Relaxed surfaces of CuNbF8 (C2/m)

Miller indices refer to the conventional cell with roughly a = 7.2 Å, b = 7.0 Å, c = 11.2 Å, beta = 94.2°. A slab's termination, or an adsorbate's site, needn't be the most stable one. Unless it was free, the lattice is the bulk crystal's, which may come from another functional.

A (001) slab (2 Cu, 16 F and 2 Nb atoms), relaxed in r2SCAN+rVV10:
20
Lattice="5.0308 0 0 -0.1171 5.0295 0 0 0 23.906" pbc="T T F"
F 1.628 1.387 7.385
F 3.564 3.37 7.385
Nb 2.642 2.334 8.584
F 3.966 1.04 8.795
F 1.341 3.604 8.998
F 1.756 1.294 10.123
F 3.661 3.244 10.123
F 4.879 0.148 11.507
Cu 1.405 1.085 11.953
F 0.445 2.676 11.953
Cu 3.862 3.599 11.953
F 2.249 4.523 11.953
F 2.962 2.021 12.399
F 1.054 0.875 13.783
F 4.064 3.955 13.783
F 1.352 3.594 14.908
F 3.875 1.129 15.111
Nb 0.052 4.865 15.322
F 1.182 0.782 16.521
F 4.16 3.829 16.521

A (001) slab (4 Cu, 32 F and 4 Nb atoms), relaxed in r2SCAN+rVV10 with the first 26 atoms held:
40
Lattice="5.0308 0 0 -0.1171 5.0295 0 0 0 35.1954" pbc="T T F"
F 4.879 0.148 11.505
Cu 1.405 1.085 11.953
F 0.445 2.676 11.953
Cu 3.862 3.599 11.953
F 2.249 4.523 11.953
F 2.962 2.021 12.401
F 1.054 0.875 13.782
F 4.063 3.956 13.782
F 1.353 3.593 14.908
F 3.875 1.129 15.119
Nb 0.052 4.865 15.321
F 1.192 0.775 16.516
F 4.167 3.819 16.516
F 0.508 2.479 18.679
F 2.447 4.464 18.679
Nb 1.532 3.419 19.875
F 2.857 2.124 20.077
F 0.23 4.69 20.287
F 0.647 2.378 21.414
F 2.551 4.327 21.414
F 3.769 1.233 22.795
F 1.256 0.578 23.242
Cu 0.295 2.169 23.242
F 4.365 3.761 23.242
Cu 2.752 4.684 23.242
F 1.852 3.106 23.69
F 1.628 1.387 7.385
F 3.564 3.37 7.385
Nb 2.642 2.334 8.584
F 3.966 1.04 8.795
F 1.341 3.604 8.998
F 1.756 1.294 10.123
F 3.661 3.244 10.123
F 3.071 0.01 25.072
F 4.975 1.96 25.072
F 0.242 4.679 26.197
F 2.765 2.214 26.401
Nb 4.089 0.92 26.612
F 0.072 1.867 27.81
F 3.05 4.914 27.811
